Relaxed surfaces of ZnOsO4 (Cmmm)

Miller indices refer to the conventional cell with roughly a = 6.4 Å, b = 6.5 Å, c = 3.1 Å. A slab's termination, or an adsorbate's site, needn't be the most stable one. Unless it was free, the lattice is the bulk crystal's, which may come from another functional.

A (041) slab (64 O, 16 Os and 16 Zn atoms), relaxed in r2SCAN:
96
Lattice="7.7588 0 0 -2.4752 11.6644 0 0 0 25.7957" pbc="T T F"
O 2.861 2.087 6.436
O -0.173 1.902 6.834
O 5.325 8.658 6.757
O 1.258 4.875 6.968
Os 0.124 3.587 7.347
O 6.311 4.288 7.406
Os 2.934 2.116 8.116
Zn 0.275 0.648 8.243
Zn 2.718 5.476 8.177
O 4.668 1.352 8.292
O 4.52 6.308 8.336
O -0.801 7.383 8.255
Os 5.109 8.058 8.325
O 2.118 0.312 8.405
O 3.654 3.831 8.469
O 1.204 2.904 8.768
O 3.911 8.993 9.152
Zn 5.314 4.603 9.3
O 1.796 6.293 9.609
Zn 0.284 10.599 9.565
O 6.985 0.253 9.708
Os -0.074 7.067 9.938
O 0.794 8.702 9.946
O 6.12 2.75 9.996
O -0.587 5.294 9.956
Os 5.229 1.156 10.05
O 2.113 11.091 10.13
O 3.471 1.876 10.258
O 5.952 7.762 10.289
Zn 0.08 3.513 10.762
Zn 2.657 9.31 10.826
O 4.399 5.084 11.023
O -0.721 10.849 11.188
O 1.914 4.208 11.349
O 0.749 1.638 11.397
Os 2.541 5.9 11.392
O 3.376 7.495 11.433
Os 7.748 0.001 11.56
O 4.532 10.041 11.567
O 0.806 6.695 11.78
O 5.974 0.849 11.915
Zn 2.596 2.317 12.078
Zn 5.209 8.172 12.185
O 6.919 3.856 12.471
O 1.839 9.681 12.618
Os 5.114 4.714 12.797
O 3.27 0.486 12.934
O 4.406 3.066 12.861
O 5.926 6.323 12.872
O -0.725 8.893 12.924
Os 0.087 10.503 12.998
O 3.362 5.536 13.178
O -1.718 11.36 13.325
Zn -0.008 7.044 13.611
Zn 5.08 1.235 13.718
O 1.702 2.703 13.88
O 4.395 8.521 14.016
Os -0.071 3.551 14.236
O 0.669 5.176 14.229
O 6.927 1.914 14.399
O 1.825 7.721 14.363
Os 2.66 9.317 14.404
O 3.286 11.008 14.447
O 5.922 4.368 14.608
O 0.802 10.132 14.773
Zn 7.596 0.038 15.034
Zn 2.544 5.906 14.97
O 4.205 1.676 15.538
O -0.751 7.454 15.507
Os 2.447 2.396 15.745
O 3.088 4.125 15.666
O 1.556 0.802 15.799
O 4.407 6.514 15.85
O -1.97 9.922 15.84
Os 5.275 8.149 15.858
O 0.692 3.298 16.088
Zn 4.917 4.617 16.231
O 3.405 8.923 16.186
Zn -0.113 10.613 16.496
O 1.289 6.224 16.644
O 6.472 0.648 17.027
O 1.547 11.386 17.326
O 5.559 3.24 17.391
O 3.009 2.199 17.504
Os 0.092 7.158 17.47
O 6.002 7.833 17.541
O 0.681 8.908 17.459
Zn -0.358 2.904 17.553
Zn 2.483 9.74 17.619
Os 4.742 1.436 17.68
O -1.11 10.928 18.39
Os 5.077 11.629 18.449
O 3.943 10.341 18.828
O 0.091 1.65 18.962
O -0.124 6.558 19.038
O 4.816 1.465 19.359

A (130) slab (24 O, 6 Os and 6 Zn atoms), relaxed in r2SCAN with the first 15 atoms held:
36
Lattice="3.1505 0 0 0 10.1233 0 0 0 26.816" pbc="T T F"
O 0 6.701 11.239
Zn 0 0 11.383
O 0 3.423 11.528
O 1.575 8.786 11.829
Os 1.575 7.086 12.396
O 1.575 5.387 12.962
O 0 0.627 13.264
Zn 0 4.049 13.408
O 0 7.472 13.552
O 1.575 2.712 13.854
Os 1.575 1.012 14.42
O 1.575 9.436 14.987
O 0 4.676 15.288
Zn 0 8.099 15.433
O 0 1.398 15.577
O 0 8.528 7.047
O 1.575 0.473 7.458
Zn 0 1.279 7.998
Os 1.575 8.747 8.162
O 1.575 7.032 8.759
O 0 2.675 9.219
O 0 9.353 9.282
Zn 0 5.929 9.469
O 1.575 4.69 9.684
Os 1.575 3.005 10.416
O 1.575 1.243 10.861
O 1.575 6.773 15.861
Os 1.575 5.066 16.481
O 1.575 3.376 17.097
O 0 8.936 17.29
Zn 0 1.89 17.461
O 0 5.476 17.546
O 1.575 0.886 18.055
Os 1.575 9.147 18.544
O 1.575 7.51 18.959
O 0 9.584 19.588

A (021) slab (40 O, 10 Os and 10 Zn atoms), relaxed in r2SCAN:
60
Lattice="5.5155 0 0 -1.9168 10.4275 0 0 0 25.6071" pbc="T T F"
O 2.368 1.118 6.448
O 1.7 4.036 7.013
Os 2.615 2.564 7.283
O 4.376 3.095 7.415
O 1.423 8.855 7.603
Zn 1.792 5.317 8.481
Zn 0.033 0.01 8.62
O 2.962 2.209 9.11
Os 0.874 8.482 9.18
O 0.113 1.829 9.28
O 3.622 4.801 9.295
O 2.039 6.954 9.296
O -0.568 7.46 9.293
O -0.186 10.087 9.267
Os 4.612 3.326 9.477
O 0.712 4.363 9.737
O 2.424 9.608 9.76
Zn 3.59 6.623 10.526
Zn 1.813 1.223 10.565
O 1.017 8.587 11.271
O 4.792 3.381 11.395
O 1.883 3.041 11.648
O 3.473 0.803 11.698
Os 0.923 4.562 11.735
O -0.185 5.96 11.675
Os 2.549 9.702 11.663
O 3.692 8.288 11.76
O 0.561 0.464 11.94
O 2.523 5.662 11.943
Zn 3.599 2.565 12.804
Zn -0.117 7.779 12.804
O 1.122 4.666 13.667
O 2.758 9.897 13.664
O 1.59 7.271 13.847
Os 0.76 0.569 13.872
O 3.726 4.328 13.909
Os 2.733 5.856 13.944
O -0.049 9.598 13.932
O -0.201 2.09 13.96
O 2.407 1.75 14.212
O -1.251 6.971 14.337
Zn -0.13 3.908 15.042
Zn 1.692 8.935 15.081
O 2.858 5.95 15.847
O 0.97 0.768 15.87
Os 2.586 1.804 16.131
O 3.576 0.33 16.312
O 1.569 3.302 16.327
O -0.048 5.472 16.34
O 0.334 8.098 16.314
O 3.243 8.605 16.311
Os -1.108 7.076 16.427
O 4.236 2.922 16.497
Zn 1.65 5.12 16.987
Zn 3.489 10.241 17.126
O 3.858 6.703 18.004
O 2.822 2.036 18.192
Os 4.584 2.567 18.324
O -0.017 1.095 18.594
O -0.686 4.012 19.159

A (131) slab (56 O, 14 Os and 14 Zn atoms), relaxed in r2SCAN:
84
Lattice="5.5155 0 0 1.6824 13.7471 0 0 0 25.5523" pbc="T T F"
O 3.32 1.042 5.988
O 1.809 3.323 6.836
O 5.582 9.641 6.78
Os 2.622 1.8 7.334
O 1.926 6.924 7.541
O 4.354 2.68 7.59
O 2.513 9.582 7.612
Os 6.364 8.331 7.73
O 1.418 0.696 7.945
Zn 1.895 4.961 7.857
O 4.826 7.382 7.901
Zn 5.6 11.161 7.941
O 1.636 11.808 8.781
O 3.559 4.921 8.865
O 0.603 4.615 9.232
O 4.22 11.544 9.154
O 2.871 2.381 9.311
Os 4.532 3.378 9.324
Os 2.737 10.261 9.341
Zn 3.777 6.802 9.448
O 6.54 9.162 9.397
Zn 1.896 13.627 9.47
O 5.557 2.013 9.883
O 3.704 8.934 10.004
O 5.418 6.816 10.606
O 3.53 13.719 10.576
O 2.49 6.559 10.931
O 6.108 13.424 10.947
Zn 1.825 1.965 11.033
Os 0.864 5.347 11.058
Os 4.49 12.255 11.071
O 4.764 4.238 11.187
Zn 5.45 8.776 11.154
O 2.829 11.212 11.156
O 5.524 10.843 11.445
O 1.933 3.985 11.52
O 3.53 1.829 12.25
O 1.634 8.735 12.261
O 0.656 1.669 12.666
O 4.259 8.51 12.685
Os 4.58 0.461 12.767
Zn 3.613 3.887 12.779
O 1.067 6.159 12.849
Os 2.663 7.334 12.767
Zn 1.713 10.782 12.755
O 4.67 13 12.868
O 3.691 5.933 13.273
O 1.796 12.84 13.284
O 3.393 10.684 14.014
O 5.317 3.826 14.089
O 6.078 10.431 14.347
O 2.496 3.456 14.378
Zn 5.391 5.893 14.38
Os 0.836 2.414 14.463
Os 4.462 9.321 14.476
Zn 3.501 12.704 14.501
O 4.733 1.245 14.587
O 2.836 8.11 14.603
O 5.423 7.853 14.928
O 1.796 0.95 14.958
O 1.622 5.735 15.53
O 5.285 12.656 15.651
Zn 3.43 1.042 16.064
O 4.302 5.506 16.137
Zn 1.548 7.867 16.086
Os 2.588 4.408 16.193
Os 6.309 11.291 16.21
O 2.455 12.288 16.223
O 4.723 10.054 16.302
O 1.106 3.125 16.38
O 1.767 9.747 16.669
O 3.69 2.861 16.753
O 2.225 0.225 17.589
Zn 5.241 3.508 17.593
O 6.015 7.287 17.633
Zn 3.431 9.707 17.677
Os 4.478 6.338 17.804
O 2.813 5.086 17.922
O 6.487 11.989 17.944
O 3.4 7.745 17.993
Os 2.704 12.869 18.2
O 3.517 11.346 18.698
O 5.259 5.027 18.754
O 2.006 13.626 19.546
